Relaxed surfaces of MnTe2O5 (P42/nbc)

Miller indices refer to the conventional cell with roughly a = 8.8 Å, c = 13.0 Å. A slab's termination, or an adsorbate's site, needn't be the most stable one. Unless it was free, the lattice is the bulk crystal's, which may come from another functional.

A (110) slab with O added as an adsorbate (Mn16O81Te32, net moment 2 μB), relaxed in r2SCAN+U with the first 38 atoms held:
129
Lattice="12.4651 0 0 0 12.9671 0 0 0 28.6024" pbc="T T F"
O 1.743 4.275 6.177
O 7.97 8.7 6.176
O 10.581 0.761 6.394
O 4.332 12.201 6.401
O 11.483 3.438 6.582
O 5.244 9.528 6.583
Te 12.139 1.579 6.706
Te 0.183 4.986 6.699
Te 6.413 7.982 6.699
Te 5.895 11.387 6.704
O 12.06 1.61 8.611
O 0.45 4.927 8.586
O 6.683 8.041 8.585
O 5.829 11.357 8.609
O 2.188 0.622 9.316
Te 9.185 1.518 9.297
Te 3.28 4.966 9.297
O 10.277 5.861 9.316
O 4.045 7.106 9.316
Te 9.512 8.001 9.297
Te 2.953 11.449 9.297
O 8.42 12.345 9.316
O 4.814 1.744 9.514
O 7.651 4.74 9.514
O 1.419 8.227 9.514
O 11.046 11.223 9.514
Mn 0 0 9.935
Mn 6.233 0 9.935
Mn 0 3.242 9.935
O 2.447 3.242 9.935
Mn 6.233 3.242 9.935
O 10.018 3.242 9.935
Mn 0 6.484 9.935
Mn 6.233 6.484 9.935
Mn 0 9.725 9.935
O 3.785 9.725 9.935
Mn 6.233 9.725 9.935
O 8.68 9.725 9.935
O 4.898 4.764 10.241
O 11.135 8.205 10.24
O 7.571 1.723 10.255
O 1.334 11.242 10.253
O 10.227 0.638 10.614
Te 3.275 1.513 10.561
Te 9.194 4.96 10.563
O 2.246 5.843 10.615
O 8.487 7.125 10.619
Te 2.964 8.006 10.564
Te 9.505 11.454 10.562
O 3.986 12.326 10.613
O 0.395 1.74 11.342
O 5.833 8.211 11.325
O 6.627 11.234 11.328
O 12.068 4.733 11.364
O 5.603 0.627 12.114
O 6.835 5.858 12.118
O 0.606 7.116 12.141
O 11.862 12.347 12.196
O 6.233 3.244 12.332
O 12.393 9.753 12.451
Te 11.869 1.458 12.901
Te 0.655 4.991 12.892
Te 6.869 7.95 12.863
Te 5.57 11.486 12.854
Te 6.89 1.518 13.196
Te 5.564 4.935 13.194
Te 11.794 8.024 13.22
Te 0.641 11.484 13.359
O 6.238 9.722 13.661
O 0.04 3.224 13.752
O 0.761 0.598 13.915
O 5.567 7.095 13.941
O 6.881 12.364 13.909
O 11.864 5.855 13.998
O 5.853 1.768 14.733
O 6.605 4.716 14.736
O 0.347 8.251 14.781
O 12.067 11.316 14.912
O 8.5 0.636 15.442
O 3.895 5.745 15.453
Te 9.154 11.437 15.52
Te 2.942 1.353 15.632
Te 9.451 4.935 15.558
O 10.214 7.036 15.561
Te 3.115 8.042 15.649
O 4.796 11.337 15.68
Mn 6.133 9.72 15.828
O 11.175 1.698 15.931
O 7.539 8.126 15.895
O 2.105 12.352 15.913
Mn 12.445 3.171 15.978
O 1.251 4.607 15.992
Mn 6.101 6.489 16.042
Mn 6.231 12.934 16.031
O 8.668 3.178 16.095
Mn 12.427 6.449 16.134
O 9.933 9.66 16.077
O 3.749 3.147 16.151
Mn 6.305 3.229 16.246
Mn 0.015 9.6 16.315
O 2.335 9.712 16.32
O 1.287 1.86 16.412
O 11.131 4.543 16.423
O 7.544 11.187 16.45
O 4.767 8.216 16.55
Mn 12.33 12.853 16.55
Te 3 4.85 16.831
O 2.086 6.978 16.838
Te 9.455 1.455 16.857
O 8.466 5.771 16.921
Te 9.185 7.984 16.857
O 10.142 12.367 16.855
O 4.008 0.572 17.023
Te 3.37 11.467 17.07
O 6.692 1.514 17.429
O 5.716 4.924 17.453
O 11.943 7.98 17.52
O 0.002 11.148 17.506
O 12.324 0.466 18.312
O 2.215 11.979 18.89
Te 6.535 1.543 19.337
Te 6.109 4.983 19.329
Te 0.411 11.786 19.28
O 7.228 3.398 19.351
Te 12.068 8.145 19.458
O 0.699 9.673 19.556
O 8.069 0.717 19.725
O 10.405 8.786 19.706
O 4.574 4.289 19.938

A (110) slab with O added as an adsorbate (Mn16O81Te32), relaxed in r2SCAN+U with the first 38 atoms held:
129
Lattice="12.4651 0 0 0 12.9671 0 0 0 28.6024" pbc="T T F"
O 1.743 4.275 6.177
O 7.97 8.7 6.176
O 10.581 0.761 6.394
O 4.332 12.201 6.401
O 11.483 3.438 6.582
O 5.244 9.528 6.583
Te 12.139 1.579 6.706
Te 0.183 4.986 6.699
Te 6.413 7.982 6.699
Te 5.895 11.387 6.704
O 12.06 1.61 8.611
O 0.45 4.927 8.586
O 6.683 8.041 8.585
O 5.829 11.357 8.609
O 2.188 0.622 9.316
Te 9.185 1.518 9.297
Te 3.28 4.966 9.297
O 10.277 5.861 9.316
O 4.045 7.106 9.316
Te 9.512 8.001 9.297
Te 2.953 11.449 9.297
O 8.42 12.345 9.316
O 4.814 1.744 9.514
O 7.651 4.74 9.514
O 1.419 8.227 9.514
O 11.046 11.223 9.514
Mn 0 0 9.935
Mn 6.233 0 9.935
Mn 0 3.242 9.935
O 2.447 3.242 9.935
Mn 6.233 3.242 9.935
O 10.018 3.242 9.935
Mn 0 6.484 9.935
Mn 6.233 6.484 9.935
Mn 0 9.725 9.935
O 3.785 9.725 9.935
Mn 6.233 9.725 9.935
O 8.68 9.725 9.935
O 4.9 4.764 10.242
O 11.134 8.206 10.234
O 7.567 1.72 10.255
O 1.335 11.242 10.251
O 10.221 0.641 10.614
Te 3.272 1.514 10.56
Te 9.196 4.961 10.564
O 2.25 5.845 10.614
O 8.482 7.126 10.618
Te 2.96 8.004 10.564
Te 9.508 11.453 10.562
O 3.994 12.324 10.612
O 0.389 1.734 11.315
O 12.065 4.749 11.344
O 5.834 8.217 11.353
O 6.638 11.2 11.368
O 5.616 0.595 12.132
O 6.854 5.847 12.134
O 0.607 7.125 12.131
O 11.831 12.362 12.163
O 6.241 3.222 12.35
O 12.366 9.766 12.431
Te 11.828 1.472 12.856
Te 0.652 4.991 12.879
Te 6.88 7.95 12.881
Te 5.573 11.456 12.879
Te 6.878 1.512 13.223
Te 5.588 4.929 13.224
Te 11.792 8.037 13.206
Te 0.621 11.52 13.335
O 0.023 3.225 13.689
O 6.212 9.693 13.748
O 0.709 0.622 13.891
O 11.864 5.843 13.993
O 5.62 7.054 13.974
O 6.828 12.335 13.983
O 5.848 1.76 14.757
O 6.615 4.663 14.766
O 0.346 8.256 14.764
O 12.016 11.362 14.87
O 10.077 7.055 15.428
O 2.369 12.292 15.417
Te 2.991 1.4 15.511
Te 9.14 11.408 15.513
O 8.387 0.512 15.611
Te 9.457 4.908 15.587
O 4.025 5.855 15.574
Te 3.202 7.965 15.553
O 11.063 1.515 15.847
Mn 12.46 3.148 15.892
O 1.406 4.714 15.884
O 7.478 8.234 16.002
O 9.972 9.637 16.035
Mn 6.193 9.663 15.991
O 4.945 11.104 15.992
Mn 6.227 6.418 16.101
Mn 12.463 6.417 16.084
O 2.424 9.72 16.083
Mn 6.2 12.954 16.117
O 8.7 3.118 16.176
O 3.846 3.211 16.16
Mn 6.208 3.213 16.313
Mn 12.452 9.643 16.312
O 1.423 1.732 16.442
O 4.876 8.311 16.449
O 7.499 11.019 16.417
O 11.083 4.673 16.515
Mn 12.24 12.907 16.462
O 4.086 0.5 16.806
O 8.362 5.813 16.849
Te 9.256 7.987 16.847
Te 9.462 1.404 16.923
Te 3.028 4.866 16.853
O 2.167 7.112 16.859
Te 3.203 11.414 16.879
O 10.106 12.193 16.915
O 0.477 11.346 17.313
O 11.817 7.936 17.426
O 6.618 1.542 17.52
O 5.75 4.92 17.551
O 12.121 0.51 18.199
Te 0.343 11.88 19.229
O 0.657 9.682 19.281
O 2.103 12.277 19.287
Te 6.516 1.556 19.429
Te 6.148 4.975 19.425
Te 12.054 8.144 19.37
O 7.266 3.388 19.455
O 10.384 8.753 19.662
O 8.03 0.667 19.754
O 4.617 4.273 20.033

A (110) slab with O added as an adsorbate (Mn16O81Te32), relaxed in r2SCAN+U with the first 38 atoms held:
129
Lattice="12.4651 0 0 0 12.9671 0 0 0 28.6024" pbc="T T F"
O 1.743 4.275 6.177
O 7.97 8.7 6.176
O 10.581 0.761 6.394
O 4.332 12.201 6.401
O 11.483 3.438 6.582
O 5.244 9.528 6.583
Te 12.139 1.579 6.706
Te 0.183 4.986 6.699
Te 6.413 7.982 6.699
Te 5.895 11.387 6.704
O 12.06 1.61 8.611
O 0.45 4.927 8.586
O 6.683 8.041 8.585
O 5.829 11.357 8.609
O 2.188 0.622 9.316
Te 9.185 1.518 9.297
Te 3.28 4.966 9.297
O 10.277 5.861 9.316
O 4.045 7.106 9.316
Te 9.512 8.001 9.297
Te 2.953 11.449 9.297
O 8.42 12.345 9.316
O 4.814 1.744 9.514
O 7.651 4.74 9.514
O 1.419 8.227 9.514
O 11.046 11.223 9.514
Mn 0 0 9.935
Mn 6.233 0 9.935
Mn 0 3.242 9.935
O 2.447 3.242 9.935
Mn 6.233 3.242 9.935
O 10.018 3.242 9.935
Mn 0 6.484 9.935
Mn 6.233 6.484 9.935
Mn 0 9.725 9.935
O 3.785 9.725 9.935
Mn 6.233 9.725 9.935
O 8.68 9.725 9.935
O 4.901 4.766 10.238
O 11.133 8.208 10.242
O 7.571 1.724 10.257
O 1.333 11.242 10.253
O 10.225 0.639 10.613
Te 3.275 1.512 10.562
Te 9.196 4.959 10.563
O 2.25 5.845 10.615
O 8.483 7.126 10.618
Te 2.962 8.005 10.564
Te 9.505 11.453 10.561
O 3.988 12.324 10.613
O 0.391 1.733 11.334
O 12.068 4.749 11.345
O 5.841 8.218 11.344
O 6.636 11.215 11.34
O 5.611 0.611 12.108
O 6.839 5.851 12.125
O 0.606 7.129 12.135
O 11.853 12.355 12.194
O 6.194 3.239 12.334
O 12.399 9.768 12.469
Te 11.845 1.468 12.885
Te 0.645 4.997 12.885
Te 6.891 7.943 12.868
Te 5.588 11.468 12.868
Te 6.868 1.525 13.203
Te 5.554 4.941 13.199
Te 11.794 8.03 13.216
Te 0.626 11.509 13.371
O 0.012 3.235 13.703
O 6.275 9.716 13.704
O 0.722 0.622 13.936
O 6.884 12.366 13.915
O 11.836 5.858 13.979
O 5.608 7.087 13.964
O 5.814 1.747 14.728
O 6.571 4.677 14.746
O 0.358 8.23 14.778
O 12.03 11.338 14.913
O 10.088 7.111 15.448
O 8.376 0.59 15.535
Te 9.116 11.455 15.503
Te 2.936 1.347 15.65
Te 9.424 4.956 15.563
O 3.998 5.885 15.575
Te 3.152 8.047 15.665
O 4.929 11.153 15.73
O 2.202 12.296 15.837
O 11.059 1.551 15.909
Mn 12.431 3.175 15.904
O 1.368 4.759 15.875
Mn 6.155 9.735 15.892
O 7.44 8.273 15.966
O 9.906 9.682 16.028
Mn 6.191 0.003 16.059
O 3.814 3.211 16.134
O 8.671 3.182 16.125
Mn 12.412 6.415 16.109
Mn 6.173 6.453 16.075
Mn 6.126 3.227 16.266
Mn 0.041 9.593 16.289
O 2.342 9.733 16.339
O 7.464 11.087 16.385
O 11.038 4.708 16.511
O 4.859 8.383 16.48
Mn 12.182 12.856 16.54
O 1.398 1.823 16.553
Te 2.999 4.888 16.844
O 8.322 5.874 16.814
Te 9.181 8.033 16.824
O 4.115 0.503 16.942
Te 9.397 1.462 16.892
O 10.014 12.278 16.932
O 2.19 7.093 16.961
Te 3.338 11.42 17.103
O 6.653 1.566 17.468
O 5.728 4.935 17.53
O 11.888 7.966 17.464
O 12.455 11.166 17.453
O 12.205 0.447 18.316
O 2.184 11.994 18.798
Te 0.373 11.785 19.233
Te 6.477 1.571 19.374
O 7.245 3.395 19.437
Te 6.135 4.989 19.398
Te 12.063 8.131 19.401
O 0.684 9.673 19.469
O 10.403 8.762 19.689
O 7.962 0.66 19.763
O 4.606 4.299 20.026

A (110) slab with O2H added as an adsorbate (HMn16O82Te32, net moment 1 μB), relaxed in r2SCAN+U with the first 38 atoms held:
131
Lattice="12.4651 0 0 0 12.9671 0 0 0 28.6024" pbc="T T F"
O 1.743 4.275 6.177
O 7.97 8.7 6.176
O 10.581 0.761 6.394
O 4.332 12.201 6.401
O 11.483 3.438 6.582
O 5.244 9.528 6.583
Te 12.139 1.579 6.706
Te 0.183 4.986 6.699
Te 6.413 7.982 6.699
Te 5.895 11.387 6.704
O 12.06 1.61 8.611
O 0.45 4.927 8.586
O 6.683 8.041 8.585
O 5.829 11.357 8.609
O 2.188 0.622 9.316
Te 9.185 1.518 9.297
Te 3.28 4.966 9.297
O 10.277 5.861 9.316
O 4.045 7.106 9.316
Te 9.512 8.001 9.297
Te 2.953 11.449 9.297
O 8.42 12.345 9.316
O 4.814 1.744 9.514
O 7.651 4.74 9.514
O 1.419 8.227 9.514
O 11.046 11.223 9.514
Mn 0 0 9.935
Mn 6.233 0 9.935
Mn 0 3.242 9.935
O 2.447 3.242 9.935
Mn 6.233 3.242 9.935
O 10.018 3.242 9.935
Mn 0 6.484 9.935
Mn 6.233 6.484 9.935
Mn 0 9.725 9.935
O 3.785 9.725 9.935
Mn 6.233 9.725 9.935
O 8.68 9.725 9.935
O 4.9 4.763 10.24
O 11.132 8.205 10.241
O 7.567 1.722 10.251
O 1.336 11.245 10.257
O 10.224 0.641 10.613
Te 3.275 1.513 10.561
Te 9.195 4.962 10.564
O 2.25 5.843 10.617
O 8.483 7.124 10.616
Te 2.963 8.005 10.564
Te 9.505 11.452 10.56
O 3.991 12.327 10.611
O 0.393 1.727 11.347
O 12.063 4.753 11.333
O 5.837 8.215 11.338
O 6.631 11.242 11.341
O 6.851 5.859 12.135
O 0.613 7.107 12.136
O 5.598 0.625 12.152
O 11.836 12.343 12.153
O 6.236 3.242 12.381
O 12.463 9.729 12.377
Te 11.797 1.471 12.865
Te 0.643 4.996 12.868
Te 6.888 7.968 12.871
Te 5.576 11.487 12.87
Te 5.6 4.944 13.237
Te 11.815 8.017 13.231
Te 6.87 1.509 13.262
Te 0.641 11.443 13.252
O 12.441 3.242 13.681
O 6.254 9.73 13.682
O 0.595 0.615 13.99
O 11.841 5.868 13.974
O 5.623 7.106 13.981
O 6.846 12.364 13.975
O 5.842 1.779 14.798
O 6.641 4.727 14.781
O 0.38 8.252 14.772
O 12.082 11.189 14.794
O 8.431 0.635 15.576
Te 2.963 1.497 15.632
O 4.016 5.851 15.576
O 10.226 7.103 15.558
Te 3.23 7.994 15.608
Te 9.227 11.457 15.59
O 2.213 12.371 15.588
Te 9.495 4.987 15.66
O 1.399 4.765 15.848
O 4.809 11.258 15.763
O 11.067 1.711 15.931
Mn 12.459 3.244 15.869
O 7.604 8.179 15.915
Mn 6.212 9.722 15.884
Mn 0.017 -0.001 16.148
Mn 0.003 6.482 16.099
Mn 6.192 6.489 16.126
O 2.407 9.744 16.149
O 10.033 9.708 16.165
Mn 6.244 12.911 16.181
O 3.802 3.235 16.258
O 8.664 3.233 16.267
Mn 6.302 3.264 16.295
Mn 0.044 9.714 16.317
O 7.619 11.172 16.504
O 1.357 1.778 16.568
O 11.111 4.73 16.59
O 4.829 8.26 16.567
O 4.031 0.597 16.917
Te 9.461 1.492 16.903
Te 2.985 4.95 16.88
O 2.156 7.096 16.884
Te 9.224 8.012 16.883
Te 3.277 11.445 16.868
O 10.251 12.369 16.903
O 8.448 5.889 16.954
O 6.628 1.578 17.538
O 12.002 8.017 17.541
O 0.397 11.401 17.545
O 5.794 4.923 17.556
O 5.657 12.212 18.492
Te 5.801 1.45 19.227
O 6.432 11.386 19.155
Te 12.442 7.958 19.4
O 1.144 9.518 19.41
Te 0.444 11.364 19.449
Te 5.932 4.95 19.465
O 6.683 3.186 19.676
O 1.999 12.213 19.698
O 4.208 4.633 19.849
O 10.954 8.708 20.06
H 7.125 12.645 20.061
O 7.194 0.658 20.234

A (110) slab with O2H added as an adsorbate (HMn16O82Te32, net moment 1 μB), relaxed in r2SCAN+U with the first 38 atoms held:
131
Lattice="12.4651 0 0 0 12.9671 0 0 0 28.6024" pbc="T T F"
O 1.743 4.275 6.177
O 7.97 8.7 6.176
O 10.581 0.761 6.394
O 4.332 12.201 6.401
O 11.483 3.438 6.582
O 5.244 9.528 6.583
Te 12.139 1.579 6.706
Te 0.183 4.986 6.699
Te 6.413 7.982 6.699
Te 5.895 11.387 6.704
O 12.06 1.61 8.611
O 0.45 4.927 8.586
O 6.683 8.041 8.585
O 5.829 11.357 8.609
O 2.188 0.622 9.316
Te 9.185 1.518 9.297
Te 3.28 4.966 9.297
O 10.277 5.861 9.316
O 4.045 7.106 9.316
Te 9.512 8.001 9.297
Te 2.953 11.449 9.297
O 8.42 12.345 9.316
O 4.814 1.744 9.514
O 7.651 4.74 9.514
O 1.419 8.227 9.514
O 11.046 11.223 9.514
Mn 0 0 9.935
Mn 6.233 0 9.935
Mn 0 3.242 9.935
O 2.447 3.242 9.935
Mn 6.233 3.242 9.935
O 10.018 3.242 9.935
Mn 0 6.484 9.935
Mn 6.233 6.484 9.935
Mn 0 9.725 9.935
O 3.785 9.725 9.935
Mn 6.233 9.725 9.935
O 8.68 9.725 9.935
O 7.568 1.724 10.249
O 4.903 4.766 10.235
O 11.131 8.207 10.244
O 1.335 11.247 10.257
O 10.223 0.642 10.615
Te 3.277 1.51 10.562
Te 9.195 4.96 10.564
O 2.251 5.844 10.618
O 8.482 7.126 10.615
Te 2.962 8.004 10.563
Te 9.503 11.45 10.561
O 3.993 12.328 10.61
O 0.381 1.726 11.346
O 12.052 4.75 11.326
O 6.648 11.229 11.335
O 5.848 8.224 11.355
O 6.859 5.846 12.139
O 0.587 7.11 12.126
O 5.616 0.615 12.159
O 11.815 12.346 12.16
O 6.178 3.228 12.382
O 12.46 9.741 12.378
Te 11.763 1.472 12.847
Te 0.606 5.004 12.876
Te 6.913 7.958 12.874
Te 5.632 11.486 12.888
Te 5.575 4.933 13.215
Te 11.781 8.035 13.199
Te 6.846 1.506 13.314
Te 0.645 11.464 13.253
O 12.411 3.243 13.679
O 6.33 9.733 13.725
O 11.775 5.87 13.949
O 6.941 12.38 13.927
O 0.564 0.621 13.979
O 5.649 7.104 13.983
O 5.769 1.725 14.82
O 6.568 4.673 14.786
O 0.339 8.232 14.752
O 12.096 11.195 14.806
O 2.303 12.397 15.415
Te 2.855 1.461 15.487
O 4.001 5.869 15.535
O 10.098 7.17 15.484
Te 3.161 8.064 15.489
Te 9.381 4.967 15.65
Te 9.17 11.52 15.56
O 4.877 11.16 15.655
O 8.316 0.611 15.764
O 11.003 1.698 15.879
Mn 12.39 3.26 15.861
O 1.325 4.805 15.872
O 7.438 8.313 16.038
O 2.361 9.745 15.998
Mn 6.171 9.768 15.953
Mn 12.399 0.006 16.129
Mn 6.144 6.486 16.081
Mn 12.379 6.489 16.055
O 9.928 9.744 16.077
O 3.707 3.256 16.19
O 8.639 3.236 16.283
Mn 5.979 3.264 16.33
Mn 0.197 9.741 16.29
Mn 6.231 0.029 16.413
O 4.841 8.418 16.382
O 7.514 11.091 16.403
O 1.291 1.738 16.493
O 11.025 4.778 16.562
O 3.986 0.593 16.781
Te 2.963 4.983 16.837
O 2.195 7.156 16.837
Te 9.187 8.085 16.847
Te 3.396 11.563 16.844
O 8.326 5.961 16.884
O 10.208 12.346 16.911
Te 9.457 1.528 16.986
O 11.985 8.066 17.484
O 6.41 1.73 17.649
O 5.685 5.023 17.551
O 0.426 11.473 17.557
O 5.333 11.715 18.014
Te 0.007 8.016 19.329
O 1.289 9.491 19.264
O 5.234 12.314 19.334
Te 6.125 5.1 19.418
Te 0.73 11.368 19.422
O 8.198 0.881 19.543
Te 6.597 1.696 19.537
O 7.308 3.578 19.475
O 2.39 12.076 19.518
H 4.269 12.285 19.526
O 11.081 8.91 20.018
O 4.622 4.364 20.067

A (110) slab with O2H added as an adsorbate (HMn16O82Te32, net moment 1 μB), relaxed in r2SCAN+U with the first 38 atoms held:
131
Lattice="12.4651 0 0 0 12.9671 0 0 0 28.6024" pbc="T T F"
O 1.743 4.275 6.177
O 7.97 8.7 6.176
O 10.581 0.761 6.394
O 4.332 12.201 6.401
O 11.483 3.438 6.582
O 5.244 9.528 6.583
Te 12.139 1.579 6.706
Te 0.183 4.986 6.699
Te 6.413 7.982 6.699
Te 5.895 11.387 6.704
O 12.06 1.61 8.611
O 0.45 4.927 8.586
O 6.683 8.041 8.585
O 5.829 11.357 8.609
O 2.188 0.622 9.316
Te 9.185 1.518 9.297
Te 3.28 4.966 9.297
O 10.277 5.861 9.316
O 4.045 7.106 9.316
Te 9.512 8.001 9.297
Te 2.953 11.449 9.297
O 8.42 12.345 9.316
O 4.814 1.744 9.514
O 7.651 4.74 9.514
O 1.419 8.227 9.514
O 11.046 11.223 9.514
Mn 0 0 9.935
Mn 6.233 0 9.935
Mn 0 3.242 9.935
O 2.447 3.242 9.935
Mn 6.233 3.242 9.935
O 10.018 3.242 9.935
Mn 0 6.484 9.935
Mn 6.233 6.484 9.935
Mn 0 9.725 9.935
O 3.785 9.725 9.935
Mn 6.233 9.725 9.935
O 8.68 9.725 9.935
O 7.568 1.726 10.249
O 4.902 4.764 10.238
O 11.132 8.205 10.241
O 1.337 11.246 10.262
O 10.223 0.644 10.615
Te 3.277 1.51 10.561
Te 9.195 4.96 10.564
O 2.248 5.843 10.618
O 8.484 7.125 10.617
Te 2.963 8.006 10.563
Te 9.502 11.451 10.561
O 3.994 12.331 10.608
O 0.38 1.734 11.344
O 12.052 4.738 11.336
O 5.85 8.218 11.343
O 6.649 11.235 11.337
O 6.859 5.845 12.138
O 0.571 7.106 12.127
O 11.812 12.342 12.146
O 5.634 0.619 12.162
O 6.199 3.225 12.394
O 12.42 9.731 12.367
Te 11.77 1.471 12.849
Te 0.604 5.008 12.881
Te 6.897 7.958 12.876
Te 5.636 11.493 12.897
Te 5.573 4.933 13.205
Te 11.749 8.022 13.191
Te 0.625 11.444 13.244
Te 6.861 1.5 13.32
O 12.436 3.235 13.707
O 6.314 9.734 13.703
O 0.591 0.606 13.939
O 11.765 5.864 13.948
O 6.956 12.376 13.947
O 5.596 7.114 13.954
O 0.288 8.241 14.748
O 5.773 1.707 14.822
O 6.562 4.707 14.789
O 12.065 11.195 14.791
Te 2.818 1.45 15.449
O 3.909 5.753 15.459
Te 3.069 8.057 15.496
O 2.148 12.438 15.511
O 10.204 7.089 15.62
O 4.793 11.356 15.625
Te 9.213 11.501 15.643
Te 9.356 4.895 15.74
O 11.118 1.786 15.801
O 8.392 0.654 15.851
Mn 12.369 3.21 15.888
O 1.195 4.646 15.899
Mn 6.154 9.754 15.902
O 7.536 8.128 15.983
O 3.652 3.216 16.129
Mn 6.005 6.549 16.056
Mn 12.346 6.506 16.062
O 2.261 9.676 16.069
Mn 12.433 12.926 16.117
O 9.989 9.724 16.153
Mn 5.915 3.286 16.263
Mn 0.1 9.736 16.315
O 1.201 1.856 16.388
O 8.623 3.194 16.356
Mn 6.299 12.961 16.394
O 11.11 4.575 16.471
O 4.692 8.283 16.451
O 7.62 11.139 16.544
O 2.05 6.984 16.737
Te 2.896 4.933 16.794
O 3.806 0.661 16.873
Te 9.19 8.021 16.909
Te 3.391 11.629 16.877
O 10.341 12.427 16.91
Te 9.559 1.511 17.075
O 8.552 5.849 17.145
O 5.723 5.036 17.52
O 6.115 1.773 17.62
O 12.025 8.059 17.57
O 0.41 11.446 17.606
O 5.305 11.819 18.025
O 8.256 0.806 18.899
O 7.531 3.499 19.244
Te 6.323 5.015 19.334
O 1.411 9.504 19.293
O 5.238 12.417 19.348
Te 6.71 1.685 19.375
Te 0.134 8.022 19.384
Te 0.774 11.356 19.455
O 2.396 12.163 19.506
H 4.272 12.422 19.54
O 4.94 4.118 20.057
O 11.252 8.925 20.149

A (110) slab with O2H added as an adsorbate (HMn16O82Te32, net moment 1 μB), relaxed in r2SCAN+U with the first 38 atoms held:
131
Lattice="12.4651 0 0 0 12.9671 0 0 0 28.6024" pbc="T T F"
O 1.743 4.275 6.177
O 7.97 8.7 6.176
O 10.581 0.761 6.394
O 4.332 12.201 6.401
O 11.483 3.438 6.582
O 5.244 9.528 6.583
Te 12.139 1.579 6.706
Te 0.183 4.986 6.699
Te 6.413 7.982 6.699
Te 5.895 11.387 6.704
O 12.06 1.61 8.611
O 0.45 4.927 8.586
O 6.683 8.041 8.585
O 5.829 11.357 8.609
O 2.188 0.622 9.316
Te 9.185 1.518 9.297
Te 3.28 4.966 9.297
O 10.277 5.861 9.316
O 4.045 7.106 9.316
Te 9.512 8.001 9.297
Te 2.953 11.449 9.297
O 8.42 12.345 9.316
O 4.814 1.744 9.514
O 7.651 4.74 9.514
O 1.419 8.227 9.514
O 11.046 11.223 9.514
Mn 0 0 9.935
Mn 6.233 0 9.935
Mn 0 3.242 9.935
O 2.447 3.242 9.935
Mn 6.233 3.242 9.935
O 10.018 3.242 9.935
Mn 0 6.484 9.935
Mn 6.233 6.484 9.935
Mn 0 9.725 9.935
O 3.785 9.725 9.935
Mn 6.233 9.725 9.935
O 8.68 9.725 9.935
O 7.568 1.724 10.247
O 4.901 4.764 10.236
O 11.132 8.206 10.242
O 1.335 11.248 10.26
O 10.225 0.644 10.615
Te 3.278 1.51 10.561
Te 9.194 4.961 10.564
O 2.247 5.843 10.617
O 8.485 7.125 10.616
Te 2.963 8.005 10.563
Te 9.501 11.45 10.561
O 3.991 12.33 10.608
O 12.049 4.733 11.344
O 5.847 8.216 11.339
O 6.647 11.234 11.331
O 0.383 1.742 11.359
O 5.62 0.618 12.149
O 6.864 5.846 12.131
O 0.583 7.103 12.126
O 11.816 12.349 12.16
O 6.216 3.226 12.373
O 12.447 9.738 12.374
Te 11.768 1.476 12.858
Te 0.609 4.998 12.885
Te 6.899 7.961 12.869
Te 5.617 11.482 12.883
Te 5.59 4.925 13.206
Te 11.776 8.025 13.203
Te 6.866 1.493 13.293
Te 0.637 11.453 13.25
O 12.416 3.244 13.736
O 6.307 9.73 13.694
O 6.927 12.369 13.938
O 0.568 0.619 13.974
O 11.791 5.877 13.959
O 5.611 7.109 13.954
O 5.791 1.725 14.801
O 6.594 4.701 14.778
O 0.325 8.246 14.752
O 12.094 11.188 14.804
O 3.923 5.756 15.436
Te 2.87 1.476 15.476
Te 3.106 8.06 15.494
O 2.171 12.478 15.532
O 8.448 0.659 15.642
O 10.237 7.092 15.605
O 4.783 11.329 15.576
Te 9.253 11.468 15.567
Te 9.426 4.959 15.658
Mn 12.419 3.243 15.945
O 1.251 4.647 15.923
Mn 6.171 9.762 15.909
O 11.145 1.818 15.953
Mn 6.053 6.536 16.039
O 7.562 8.152 15.961
Mn 12.416 6.517 16.076
O 2.297 9.69 16.06
O 10.021 9.709 16.137
Mn 12.458 12.933 16.145
O 3.724 3.211 16.191
O 8.686 3.226 16.24
Mn 6.028 3.254 16.294
Mn 0.136 9.738 16.328
Mn 6.308 12.928 16.313
O 1.244 1.878 16.414
O 11.15 4.624 16.459
O 4.726 8.275 16.453
O 7.662 11.161 16.492
O 2.085 7.003 16.74
Te 2.969 4.94 16.814
O 10.342 12.425 16.822
O 3.903 0.658 16.857
Te 9.207 8.023 16.894
Te 3.416 11.615 16.862
Te 9.484 1.527 16.956
O 8.537 5.855 17.05
O 5.698 5.031 17.482
O 6.49 1.67 17.562
O 12.045 8.056 17.568
O 0.416 11.449 17.625
O 5.34 11.732 17.959
Te 6.158 5.091 19.347
O 1.429 9.49 19.291
O 5.288 12.282 19.306
O 7.324 3.557 19.36
Te 0.132 8.028 19.39
O 8.239 0.876 19.511
Te 6.628 1.671 19.455
Te 0.811 11.349 19.47
O 2.446 12.129 19.499
H 4.325 12.269 19.516
O 4.654 4.356 19.994
O 11.256 8.964 20.125
